Relaxed structures from a DFT study of P at the Σ9 (114)[1-10] symmetric tilt grain boundary in fcc Ir

They can include metastable forms and reference structures, such as a clean host or a free molecule. Learned potentials proposed many of the starting structures, and made any amorphous part.

A periodic cell (199 Ir and 1 P atoms), relaxed in r2SCAN with the first 36 atoms held:
200
Lattice="10.8752 0 0 5.4376 11.5349 0 0 0 23.2829" pbc="T T T"
Ir 4.758 9.458 0.509
Ir 7.477 9.458 0.509
Ir 10.196 9.458 0.509
Ir 12.914 9.458 0.509
Ir 3.399 4.571 0.567
Ir 6.117 4.571 0.567
Ir 8.836 4.571 0.567
Ir 11.555 4.571 0.567
Ir 0.68 0.226 0.78
Ir 3.399 0.226 0.78
Ir 6.117 0.226 0.78
Ir 8.836 0.226 0.78
Ir 6.117 7.232 1.702
Ir 8.836 7.232 1.702
Ir 11.555 7.232 1.702
Ir 14.274 7.232 1.702
Ir 2.039 2.496 1.785
Ir 4.758 2.496 1.785
Ir 7.477 2.496 1.785
Ir 10.196 2.496 1.785
Ir 4.758 4.405 21.476
Ir 7.477 4.405 21.476
Ir 10.196 4.405 21.476
Ir 12.914 4.405 21.476
Ir 6.117 8.802 21.663
Ir 8.836 8.802 21.663
Ir 11.555 8.802 21.663
Ir 14.274 8.802 21.663
Ir 2.039 1.825 22.407
Ir 4.758 1.825 22.407
Ir 7.477 1.825 22.407
Ir 10.196 1.825 22.407
Ir 4.758 6.691 22.827
Ir 7.477 6.691 22.827
Ir 10.196 6.691 22.827
Ir 12.914 6.691 22.827
Ir 6.119 9.688 2.725
Ir 8.836 9.689 2.725
Ir 11.556 9.687 2.727
Ir 14.276 9.688 2.725
Ir 4.758 5.178 2.879
Ir 7.478 5.178 2.879
Ir 10.197 5.175 2.875
Ir 12.914 5.175 2.875
Ir 0.679 0.714 3.387
Ir 3.398 0.714 3.392
Ir 6.117 0.715 3.393
Ir 8.836 0.714 3.391
Ir 4.759 7.76 3.963
Ir 7.477 7.76 3.963
Ir 10.195 7.756 3.963
Ir 12.916 7.757 3.963
Ir 3.399 3.264 4.19
Ir 6.119 3.264 4.189
Ir 8.838 3.264 4.19
Ir 11.556 3.263 4.192
Ir 7.477 10.375 4.89
Ir 10.2 10.372 4.884
Ir 12.912 10.372 4.884
Ir 15.635 10.375 4.89
Ir 3.398 5.82 5.195
Ir 6.118 5.816 5.194
Ir 8.838 5.82 5.195
Ir 11.555 5.822 5.193
Ir 2.037 1.357 5.642
Ir 4.754 1.352 5.645
Ir 7.483 1.351 5.646
Ir 10.2 1.357 5.642
Ir 6.119 8.427 6.215
Ir 8.837 8.437 6.21
Ir 11.556 8.438 6.21
Ir 14.275 8.437 6.21
Ir 2.035 3.88 6.479
Ir 4.755 3.872 6.473
Ir 7.48 3.872 6.473
Ir 10.2 3.88 6.479
Ir 6.119 10.959 7.141
Ir 8.839 10.964 7.134
Ir 11.556 10.958 7.147
Ir 14.274 10.964 7.134
Ir 4.757 6.5 7.466
Ir 7.48 6.5 7.467
Ir 10.2 6.503 7.466
Ir 12.912 6.503 7.466
Ir 3.402 1.946 7.925
Ir 6.118 1.919 7.939
Ir 8.835 1.946 7.924
Ir 11.556 1.957 7.925
Ir 4.756 9.037 8.517
Ir 7.48 9.037 8.518
Ir 10.197 9.041 8.512
Ir 12.914 9.041 8.512
Ir 3.394 4.578 8.645
Ir 6.118 4.563 8.644
Ir 8.841 4.577 8.645
Ir 11.555 4.572 8.669
Ir 2.059 0.01 9.495
Ir 10.182 0.011 9.492
Ir 4.752 0.06 9.477
Ir 7.489 0.059 9.477
Ir 3.391 7.079 9.767
Ir 6.118 7.056 9.751
Ir 8.845 7.078 9.766
Ir 11.556 7.108 9.779
Ir 4.75 2.744 10.027
Ir 7.487 2.744 10.027
Ir 2.035 2.746 10.125
Ir 10.202 2.744 10.126
Ir 8.864 9.582 10.821
Ir 14.251 9.583 10.821
Ir 11.558 9.654 10.794
Ir 6.12 9.475 10.859
P 0.682 1.063 11.087
Ir 3.396 4.887 11.209
Ir 6.119 4.883 11.207
Ir 8.841 4.887 11.209
Ir 11.556 4.91 11.219
Ir 4.764 7.133 12.121
Ir 7.472 7.131 12.123
Ir 10.191 7.092 12.142
Ir 12.92 7.091 12.143
Ir 3.478 2.123 12.183
Ir 6.118 2.064 12.158
Ir 8.757 2.126 12.184
Ir 7.512 11.34 12.429
Ir 10.187 11.299 12.399
Ir 12.928 11.298 12.4
Ir 15.603 11.342 12.428
Ir 2.031 4.307 13.325
Ir 4.759 4.296 13.346
Ir 7.479 4.296 13.346
Ir 10.207 4.305 13.324
Ir 8.852 9.041 13.541
Ir 14.261 9.04 13.54
Ir 11.556 9.055 13.5
Ir 6.118 9.033 13.56
Ir 2.009 1.844 14.296
Ir 10.226 1.843 14.296
Ir 4.765 1.845 14.385
Ir 7.47 1.845 14.386
Ir 3.406 6.363 14.488
Ir 6.117 6.365 14.478
Ir 8.83 6.363 14.488
Ir 11.556 6.362 14.481
Ir 7.474 10.847 15.034
Ir 10.198 10.844 15.04
Ir 12.913 10.844 15.039
Ir 15.638 10.847 15.033
Ir 3.392 3.769 15.589
Ir 6.118 3.778 15.602
Ir 8.843 3.769 15.589
Ir 11.555 3.754 15.565
Ir 4.751 8.27 15.825
Ir 7.484 8.27 15.825
Ir 10.199 8.269 15.828
Ir 12.912 8.269 15.827
Ir 0.68 1.178 16.517
Ir 3.388 1.178 16.52
Ir 8.848 1.179 16.521
Ir 6.118 1.165 16.553
Ir 4.756 5.703 16.824
Ir 7.48 5.703 16.824
Ir 10.198 5.701 16.82
Ir 12.913 5.701 16.82
Ir 6.118 10.178 17.274
Ir 8.831 10.178 17.269
Ir 11.556 10.172 17.271
Ir 14.28 10.178 17.268
Ir 2.038 3.103 17.848
Ir 10.198 3.103 17.848
Ir 4.758 3.105 17.855
Ir 7.478 3.105 17.856
Ir 6.117 7.639 18.099
Ir 8.839 7.642 18.104
Ir 11.555 7.641 18.103
Ir 14.271 7.642 18.104
Ir 2.034 0.568 18.775
Ir 4.746 0.569 18.764
Ir 7.489 0.57 18.764
Ir 10.201 0.568 18.774
Ir 3.398 5.028 19.114
Ir 6.117 5.028 19.118
Ir 8.837 5.028 19.114
Ir 11.555 5.028 19.112
Ir 4.757 9.578 19.541
Ir 7.478 9.577 19.542
Ir 10.195 9.583 19.545
Ir 12.915 9.583 19.545
Ir 3.396 2.495 20.158
Ir 6.117 2.494 20.158
Ir 8.838 2.496 20.158
Ir 11.554 2.494 20.157
Ir 4.757 6.955 20.281
Ir 7.477 6.955 20.281
Ir 10.196 6.953 20.284
Ir 12.913 6.952 20.284
Ir 6.118 11.439 21.086
Ir 8.835 11.44 21.075
Ir 11.555 11.44 21.076
Ir 14.276 11.44 21.074

A periodic cell (200 Ir and 1 P atoms), relaxed in r2SCAN with the first 36 atoms held:
201
Lattice="10.8752 0 0 5.4376 11.5349 0 0 0 23.2829" pbc="T T T"
Ir 4.758 9.458 0.509
Ir 7.477 9.458 0.509
Ir 10.196 9.458 0.509
Ir 12.914 9.458 0.509
Ir 3.399 4.571 0.567
Ir 6.117 4.571 0.567
Ir 8.836 4.571 0.567
Ir 11.555 4.571 0.567
Ir 0.68 0.226 0.78
Ir 3.399 0.226 0.78
Ir 6.117 0.226 0.78
Ir 8.836 0.226 0.78
Ir 6.117 7.232 1.702
Ir 8.836 7.232 1.702
Ir 11.555 7.232 1.702
Ir 14.274 7.232 1.702
Ir 2.039 2.496 1.785
Ir 4.758 2.496 1.785
Ir 7.477 2.496 1.785
Ir 10.196 2.496 1.785
Ir 4.758 4.405 21.476
Ir 7.477 4.405 21.476
Ir 10.196 4.405 21.476
Ir 12.914 4.405 21.476
Ir 6.117 8.802 21.663
Ir 8.836 8.802 21.663
Ir 11.555 8.802 21.663
Ir 14.274 8.802 21.663
Ir 2.039 1.825 22.407
Ir 4.758 1.825 22.407
Ir 7.477 1.825 22.407
Ir 10.196 1.825 22.407
Ir 4.758 6.691 22.827
Ir 7.477 6.691 22.827
Ir 10.196 6.691 22.827
Ir 12.914 6.691 22.827
Ir 6.118 9.697 2.711
Ir 8.837 9.695 2.708
Ir 11.556 9.693 2.707
Ir 14.274 9.694 2.708
Ir 4.758 5.195 2.876
Ir 7.478 5.195 2.876
Ir 10.197 5.191 2.871
Ir 12.914 5.191 2.871
Ir 0.679 0.723 3.373
Ir 3.397 0.718 3.373
Ir 6.117 0.72 3.373
Ir 8.836 0.718 3.373
Ir 4.759 7.78 3.954
Ir 7.477 7.779 3.953
Ir 10.192 7.774 3.959
Ir 12.918 7.774 3.959
Ir 3.4 3.277 4.165
Ir 6.118 3.276 4.165
Ir 8.836 3.276 4.166
Ir 11.556 3.279 4.168
Ir 7.479 10.388 4.868
Ir 10.209 10.376 4.853
Ir 12.902 10.376 4.852
Ir 15.632 10.388 4.868
Ir 3.402 5.848 5.187
Ir 8.833 5.848 5.187
Ir 11.555 5.848 5.193
Ir 6.118 5.854 5.191
Ir 2.042 1.38 5.596
Ir 4.763 1.369 5.598
Ir 7.474 1.37 5.597
Ir 10.195 1.38 5.596
Ir 11.556 8.445 6.2
Ir 6.118 8.455 6.201
Ir 8.832 8.452 6.204
Ir 14.279 8.452 6.204
Ir 2.041 3.911 6.443
Ir 4.758 3.899 6.441
Ir 7.476 3.899 6.441
Ir 10.193 3.911 6.443
Ir 6.119 10.972 7.093
Ir 8.868 10.972 7.079
Ir 11.556 10.967 7.113
Ir 14.244 10.971 7.079
Ir 4.761 6.521 7.471
Ir 7.475 6.521 7.471
Ir 10.194 6.529 7.476
Ir 12.918 6.529 7.476
Ir 6.118 1.948 7.883
Ir 3.423 1.989 7.85
Ir 8.813 1.988 7.85
Ir 11.555 2.007 7.852
Ir 4.767 9.066 8.525
Ir 7.469 9.066 8.525
Ir 10.192 9.055 8.505
Ir 12.918 9.055 8.506
Ir 3.402 4.597 8.629
Ir 6.118 4.568 8.62
Ir 8.833 4.597 8.628
Ir 11.555 4.598 8.628
Ir 2.095 0.167 9.263
Ir 10.145 0.166 9.263
Ir 4.752 0.095 9.408
Ir 7.488 0.094 9.408
Ir 6.118 7.032 9.746
Ir 3.389 7.139 9.812
Ir 8.846 7.14 9.811
Ir 11.555 7.142 9.832
Ir 4.76 2.735 10.004
Ir 7.476 2.735 10.004
Ir 2.06 2.768 10.001
Ir 10.175 2.768 10.002
Ir 8.851 9.7 10.768
Ir 11.557 9.733 10.754
Ir 14.262 9.7 10.768
P 0.683 0.133 10.991
Ir 6.119 9.239 11.077
Ir 6.118 4.825 11.189
Ir 3.401 4.86 11.19
Ir 8.835 4.861 11.189
Ir 11.555 4.857 11.185
Ir 6.118 2.097 12.154
Ir 11.555 2.117 12.178
Ir 3.423 2.174 12.169
Ir 8.813 2.172 12.169
Ir 4.768 7.021 12.172
Ir 7.469 7.023 12.171
Ir 10.194 6.962 12.213
Ir 12.917 6.964 12.212
Ir 10.224 11.323 12.409
Ir 12.891 11.324 12.41
Ir 7.633 11.277 12.608
Ir 15.483 11.278 12.608
Ir 2.046 4.314 13.354
Ir 4.762 4.308 13.354
Ir 7.475 4.308 13.355
Ir 10.19 4.314 13.353
Ir 11.555 9.039 13.434
Ir 8.85 9.016 13.488
Ir 14.262 9.019 13.485
Ir 6.118 8.956 13.675
Ir 2.047 1.832 14.383
Ir 4.764 1.83 14.372
Ir 7.471 1.83 14.372
Ir 10.188 1.831 14.383
Ir 6.117 6.338 14.537
Ir 3.401 6.357 14.523
Ir 8.835 6.356 14.522
Ir 11.556 6.356 14.525
Ir 10.203 10.82 15.044
Ir 12.908 10.819 15.044
Ir 7.474 10.809 15.127
Ir 15.636 10.808 15.127
Ir 3.401 3.762 15.613
Ir 6.117 3.766 15.611
Ir 8.833 3.762 15.613
Ir 11.555 3.763 15.608
Ir 10.196 8.265 15.838
Ir 12.913 8.264 15.838
Ir 4.749 8.252 15.877
Ir 7.486 8.252 15.877
Ir 0.679 1.158 16.562
Ir 3.407 1.16 16.553
Ir 6.117 1.154 16.554
Ir 8.828 1.16 16.553
Ir 10.195 5.692 16.843
Ir 12.916 5.691 16.844
Ir 4.757 5.69 16.855
Ir 7.479 5.69 16.855
Ir 6.118 10.166 17.33
Ir 8.844 10.166 17.296
Ir 11.556 10.162 17.279
Ir 14.266 10.166 17.296
Ir 2.041 3.094 17.862
Ir 4.761 3.094 17.864
Ir 7.474 3.094 17.864
Ir 10.194 3.094 17.862
Ir 6.117 7.632 18.126
Ir 8.846 7.63 18.125
Ir 11.555 7.633 18.111
Ir 14.264 7.63 18.125
Ir 2.042 0.564 18.798
Ir 4.759 0.561 18.796
Ir 7.475 0.561 18.797
Ir 10.193 0.565 18.798
Ir 3.4 5.017 19.132
Ir 6.117 5.015 19.142
Ir 8.835 5.018 19.133
Ir 11.555 5.017 19.127
Ir 4.751 9.579 19.562
Ir 7.484 9.578 19.563
Ir 10.2 9.577 19.556
Ir 12.91 9.577 19.556
Ir 3.397 2.491 20.167
Ir 6.117 2.49 20.169
Ir 8.836 2.492 20.167
Ir 11.554 2.491 20.166
Ir 10.2 6.945 20.293
Ir 12.908 6.944 20.293
Ir 4.754 6.952 20.289
Ir 7.479 6.953 20.288
Ir 6.117 11.437 21.097
Ir 8.838 11.435 21.094
Ir 11.555 11.434 21.093
Ir 14.272 11.435 21.093

A periodic cell (199 Ir and 1 P atoms), relaxed in r2SCAN with the first 36 atoms held:
200
Lattice="10.8752 0 0 5.4376 11.5349 0 0 0 23.2829" pbc="T T T"
Ir 4.758 9.458 0.509
Ir 7.477 9.458 0.509
Ir 10.196 9.458 0.509
Ir 12.914 9.458 0.509
Ir 3.399 4.571 0.567
Ir 6.117 4.571 0.567
Ir 8.836 4.571 0.567
Ir 11.555 4.571 0.567
Ir 0.68 0.226 0.78
Ir 3.399 0.226 0.78
Ir 6.117 0.226 0.78
Ir 8.836 0.226 0.78
Ir 6.117 7.232 1.702
Ir 8.836 7.232 1.702
Ir 11.555 7.232 1.702
Ir 14.274 7.232 1.702
Ir 2.039 2.496 1.785
Ir 4.758 2.496 1.785
Ir 7.477 2.496 1.785
Ir 10.196 2.496 1.785
Ir 4.758 4.405 21.476
Ir 7.477 4.405 21.476
Ir 10.196 4.405 21.476
Ir 12.914 4.405 21.476
Ir 6.117 8.802 21.663
Ir 8.836 8.802 21.663
Ir 11.555 8.802 21.663
Ir 14.274 8.802 21.663
Ir 2.039 1.825 22.407
Ir 4.758 1.825 22.407
Ir 7.477 1.825 22.407
Ir 10.196 1.825 22.407
Ir 4.758 6.691 22.827
Ir 7.477 6.691 22.827
Ir 10.196 6.691 22.827
Ir 12.914 6.691 22.827
Ir 6.119 9.69 2.724
Ir 8.836 9.69 2.725
Ir 11.556 9.69 2.723
Ir 14.275 9.691 2.723
Ir 4.757 5.179 2.882
Ir 7.477 5.181 2.88
Ir 10.197 5.18 2.882
Ir 12.915 5.177 2.883
Ir 0.687 0.72 3.393
Ir 3.389 0.72 3.393
Ir 6.104 0.718 3.395
Ir 8.849 0.718 3.395
Ir 4.755 7.758 3.959
Ir 7.477 7.761 3.962
Ir 10.2 7.758 3.958
Ir 12.915 7.761 3.961
Ir 3.397 3.266 4.202
Ir 6.117 3.267 4.187
Ir 8.838 3.267 4.188
Ir 11.558 3.266 4.202
Ir 7.478 10.379 4.895
Ir 10.194 10.373 4.889
Ir 12.915 10.377 4.885
Ir 15.636 10.373 4.888
Ir 3.393 5.824 5.204
Ir 6.111 5.823 5.196
Ir 8.844 5.824 5.197
Ir 11.561 5.825 5.205
Ir 4.758 1.358 5.639
Ir 7.478 1.365 5.615
Ir 10.198 1.359 5.641
Ir 2.041 1.362 5.662
Ir 6.106 8.428 6.212
Ir 8.85 8.429 6.212
Ir 11.559 8.441 6.208
Ir 14.272 8.442 6.209
Ir 2.039 3.885 6.51
Ir 4.741 3.876 6.485
Ir 7.476 3.886 6.464
Ir 10.212 3.877 6.485
Ir 6.122 10.962 7.138
Ir 8.834 10.963 7.138
Ir 11.552 10.97 7.137
Ir 14.28 10.97 7.137
Ir 7.477 6.492 7.447
Ir 4.756 6.505 7.476
Ir 10.199 6.505 7.475
Ir 12.915 6.513 7.483
Ir 6.113 1.943 7.897
Ir 8.842 1.943 7.897
Ir 3.377 1.969 8.034
Ir 11.579 1.97 8.035
Ir 4.758 9.044 8.517
Ir 7.477 8.964 8.489
Ir 10.197 9.044 8.517
Ir 12.915 9.052 8.511
Ir 6.119 4.583 8.633
Ir 8.834 4.582 8.633
Ir 3.384 4.592 8.678
Ir 11.57 4.591 8.679
Ir 7.48 0.074 9.444
Ir 4.78 0.074 9.472
Ir 10.179 0.073 9.473
Ir 7.48 11.464 9.453
Ir 3.393 7.123 9.802
Ir 6.109 7.095 9.796
Ir 8.846 7.095 9.795
Ir 11.561 7.123 9.801
Ir 7.477 2.735 10.023
Ir 4.853 2.765 10.021
Ir 10.101 2.765 10.021
P 2.041 2.035 10.132
Ir 6.106 9.623 10.796
Ir 8.852 9.624 10.797
Ir 11.564 9.678 10.784
Ir 14.269 9.677 10.784
Ir 3.404 4.909 11.19
Ir 6.127 4.879 11.194
Ir 8.828 4.879 11.194
Ir 11.55 4.911 11.19
Ir 3.378 2.207 12.07
Ir 11.575 2.206 12.07
Ir 6.112 2.079 12.155
Ir 8.842 2.078 12.154
Ir 4.764 7.042 12.182
Ir 10.191 7.044 12.182
Ir 12.915 7.012 12.188
Ir 7.477 7.071 12.171
Ir 7.479 11.303 12.412
Ir 10.188 11.316 12.393
Ir 12.917 11.326 12.402
Ir 15.646 11.316 12.393
Ir 2.04 4.313 13.319
Ir 4.764 4.311 13.335
Ir 7.478 4.308 13.343
Ir 10.192 4.312 13.335
Ir 6.113 9.058 13.468
Ir 8.843 9.058 13.468
Ir 11.559 9.068 13.464
Ir 14.272 9.068 13.464
Ir 2.039 1.829 14.32
Ir 4.742 1.833 14.329
Ir 10.212 1.833 14.329
Ir 7.477 1.845 14.364
Ir 3.398 6.361 14.501
Ir 6.119 6.362 14.5
Ir 8.836 6.363 14.5
Ir 11.557 6.361 14.502
Ir 7.478 10.841 15.035
Ir 10.193 10.837 15.03
Ir 12.915 10.838 15.027
Ir 15.637 10.837 15.03
Ir 3.397 3.767 15.586
Ir 6.115 3.767 15.594
Ir 8.839 3.767 15.594
Ir 11.556 3.767 15.586
Ir 4.759 8.275 15.821
Ir 7.477 8.276 15.822
Ir 10.196 8.275 15.822
Ir 12.915 8.273 15.817
Ir 0.682 1.172 16.521
Ir 3.396 1.171 16.521
Ir 6.109 1.171 16.523
Ir 8.845 1.171 16.523
Ir 4.757 5.698 16.829
Ir 7.478 5.696 16.828
Ir 10.197 5.699 16.829
Ir 12.915 5.698 16.829
Ir 6.118 10.175 17.267
Ir 8.836 10.175 17.267
Ir 11.555 10.177 17.262
Ir 14.275 10.177 17.263
Ir 2.04 3.101 17.847
Ir 4.756 3.101 17.847
Ir 7.477 3.101 17.848
Ir 10.198 3.101 17.848
Ir 6.117 7.64 18.096
Ir 8.836 7.64 18.096
Ir 11.556 7.643 18.097
Ir 14.273 7.642 18.096
Ir 2.039 0.567 18.774
Ir 4.756 0.569 18.772
Ir 7.477 0.569 18.767
Ir 10.198 0.569 18.772
Ir 3.399 5.022 19.122
Ir 6.118 5.021 19.124
Ir 8.836 5.021 19.124
Ir 11.555 5.022 19.122
Ir 4.757 9.581 19.542
Ir 7.477 9.579 19.542
Ir 10.196 9.581 19.542
Ir 12.914 9.582 19.541
Ir 3.398 2.494 20.157
Ir 6.117 2.493 20.157
Ir 8.836 2.493 20.157
Ir 11.555 2.494 20.157
Ir 4.757 6.957 20.277
Ir 7.476 6.957 20.276
Ir 10.195 6.957 20.277
Ir 12.914 6.957 20.277
Ir 6.118 11.44 21.081
Ir 8.835 11.439 21.08
Ir 11.556 11.44 21.072
Ir 14.275 11.44 21.072

A periodic cell (199 Ir and 1 P atoms), relaxed in r2SCAN with the first 36 atoms held:
200
Lattice="10.8752 0 0 5.4376 11.5349 0 0 0 23.2829" pbc="T T T"
Ir 4.758 9.458 0.509
Ir 7.477 9.458 0.509
Ir 10.196 9.458 0.509
Ir 12.914 9.458 0.509
Ir 3.399 4.571 0.567
Ir 6.117 4.571 0.567
Ir 8.836 4.571 0.567
Ir 11.555 4.571 0.567
Ir 0.68 0.226 0.78
Ir 3.399 0.226 0.78
Ir 6.117 0.226 0.78
Ir 8.836 0.226 0.78
Ir 6.117 7.232 1.702
Ir 8.836 7.232 1.702
Ir 11.555 7.232 1.702
Ir 14.274 7.232 1.702
Ir 2.039 2.496 1.785
Ir 4.758 2.496 1.785
Ir 7.477 2.496 1.785
Ir 10.196 2.496 1.785
Ir 4.758 4.405 21.476
Ir 7.477 4.405 21.476
Ir 10.196 4.405 21.476
Ir 12.914 4.405 21.476
Ir 6.117 8.802 21.663
Ir 8.836 8.802 21.663
Ir 11.555 8.802 21.663
Ir 14.274 8.802 21.663
Ir 2.039 1.825 22.407
Ir 4.758 1.825 22.407
Ir 7.477 1.825 22.407
Ir 10.196 1.825 22.407
Ir 4.758 6.691 22.827
Ir 7.477 6.691 22.827
Ir 10.196 6.691 22.827
Ir 12.914 6.691 22.827
Ir 6.118 9.687 2.726
Ir 8.837 9.687 2.726
Ir 11.555 9.687 2.726
Ir 14.275 9.687 2.726
Ir 4.758 5.177 2.881
Ir 7.477 5.176 2.88
Ir 10.196 5.177 2.881
Ir 12.915 5.177 2.881
Ir 0.68 0.71 3.391
Ir 3.397 0.71 3.392
Ir 6.115 0.71 3.394
Ir 8.836 0.71 3.394
Ir 4.759 7.753 3.96
Ir 7.477 7.754 3.962
Ir 10.196 7.753 3.961
Ir 12.915 7.755 3.96
Ir 3.399 3.259 4.189
Ir 6.118 3.259 4.191
Ir 8.838 3.259 4.19
Ir 11.556 3.26 4.189
Ir 7.478 10.366 4.896
Ir 10.196 10.366 4.895
Ir 12.915 10.368 4.894
Ir 15.635 10.367 4.895
Ir 3.398 5.822 5.201
Ir 6.118 5.821 5.201
Ir 8.837 5.821 5.201
Ir 11.556 5.821 5.201
Ir 2.041 1.352 5.639
Ir 4.757 1.353 5.639
Ir 7.478 1.353 5.642
Ir 10.2 1.353 5.639
Ir 6.117 8.421 6.21
Ir 8.839 8.421 6.21
Ir 11.557 8.423 6.209
Ir 14.274 8.423 6.208
Ir 2.039 3.877 6.473
Ir 4.755 3.876 6.471
Ir 7.477 3.876 6.471
Ir 10.199 3.876 6.472
Ir 6.12 10.952 7.149
Ir 8.837 10.952 7.148
Ir 11.556 10.954 7.146
Ir 14.276 10.953 7.146
Ir 4.756 6.49 7.484
Ir 7.477 6.484 7.488
Ir 10.199 6.491 7.483
Ir 12.915 6.492 7.481
Ir 3.393 1.932 7.941
Ir 6.11 1.932 7.934
Ir 8.843 1.932 7.933
Ir 11.56 1.931 7.941
Ir 4.756 9.018 8.512
Ir 7.478 9.013 8.511
Ir 10.199 9.018 8.512
Ir 12.915 9.023 8.513
Ir 6.109 4.546 8.646
Ir 8.846 4.546 8.647
Ir 3.395 4.549 8.654
Ir 11.559 4.549 8.654
Ir 2.042 0.062 9.465
Ir 4.761 0.06 9.464
Ir 7.48 0.07 9.461
Ir 10.198 0.06 9.463
Ir 3.4 7.087 9.808
Ir 6.118 7.086 9.809
Ir 8.837 7.085 9.809
Ir 11.555 7.087 9.808
Ir 7.477 2.723 10.041
Ir 2.04 2.704 10.086
Ir 4.743 2.711 10.073
Ir 10.212 2.709 10.072
Ir 6.11 9.631 10.76
Ir 8.847 9.631 10.759
Ir 11.563 9.644 10.77
Ir 14.271 9.644 10.77
Ir 6.117 4.84 11.195
Ir 8.838 4.84 11.196
Ir 3.399 4.857 11.2
Ir 11.557 4.856 11.201
Ir 6.112 2.023 12.155
Ir 8.842 2.026 12.156
Ir 4.758 7 12.186
Ir 7.477 6.998 12.186
Ir 10.196 7 12.188
Ir 12.914 7.056 12.157
Ir 3.363 2.018 12.282
Ir 11.591 2.02 12.281
Ir 7.479 11.23 12.336
Ir 10.198 11.268 12.398
Ir 12.917 11.282 12.392
Ir 15.635 11.268 12.399
Ir 2.041 4.286 13.344
Ir 7.478 4.317 13.347
Ir 4.76 4.298 13.352
Ir 10.196 4.297 13.352
Ir 6.116 9.046 13.451
Ir 8.839 9.046 13.45
Ir 11.556 9.045 13.467
Ir 14.275 9.044 13.468
P 2.038 1.865 14.338
Ir 4.836 1.863 14.389
Ir 7.477 1.856 14.377
Ir 10.118 1.862 14.389
Ir 3.394 6.355 14.496
Ir 6.116 6.365 14.509
Ir 8.839 6.365 14.509
Ir 11.561 6.355 14.496
Ir 10.191 10.84 15.016
Ir 12.915 10.829 15.024
Ir 15.639 10.84 15.016
Ir 7.477 10.968 14.951
Ir 3.394 3.754 15.595
Ir 6.12 3.797 15.616
Ir 8.833 3.797 15.615
Ir 11.56 3.753 15.595
Ir 4.762 8.279 15.819
Ir 7.477 8.307 15.802
Ir 10.192 8.279 15.819
Ir 12.915 8.265 15.818
Ir 0.676 1.183 16.513
Ir 3.402 1.183 16.51
Ir 6.12 1.166 16.548
Ir 8.834 1.166 16.548
Ir 4.761 5.709 16.836
Ir 7.478 5.731 16.836
Ir 10.194 5.71 16.837
Ir 12.915 5.698 16.823
Ir 6.125 10.187 17.248
Ir 8.83 10.188 17.249
Ir 11.555 10.177 17.26
Ir 14.275 10.176 17.26
Ir 2.039 3.099 17.849
Ir 4.758 3.105 17.856
Ir 7.477 3.111 17.857
Ir 10.195 3.105 17.856
Ir 6.109 7.649 18.092
Ir 8.845 7.649 18.093
Ir 11.558 7.648 18.098
Ir 14.271 7.648 18.097
Ir 2.039 0.56 18.776
Ir 4.757 0.574 18.772
Ir 7.477 0.571 18.792
Ir 10.196 0.573 18.774
Ir 3.397 5.022 19.122
Ir 6.119 5.027 19.131
Ir 8.835 5.027 19.132
Ir 11.557 5.022 19.121
Ir 4.759 9.583 19.535
Ir 7.477 9.576 19.535
Ir 10.194 9.583 19.535
Ir 12.914 9.582 19.541
Ir 3.397 2.492 20.155
Ir 6.118 2.498 20.164
Ir 8.835 2.498 20.164
Ir 11.555 2.492 20.155
Ir 4.757 6.962 20.277
Ir 7.477 6.967 20.275
Ir 10.196 6.962 20.278
Ir 12.914 6.956 20.278
Ir 6.12 11.439 21.084
Ir 8.834 11.439 21.083
Ir 11.546 11.442 21.063
Ir 14.283 11.443 21.064
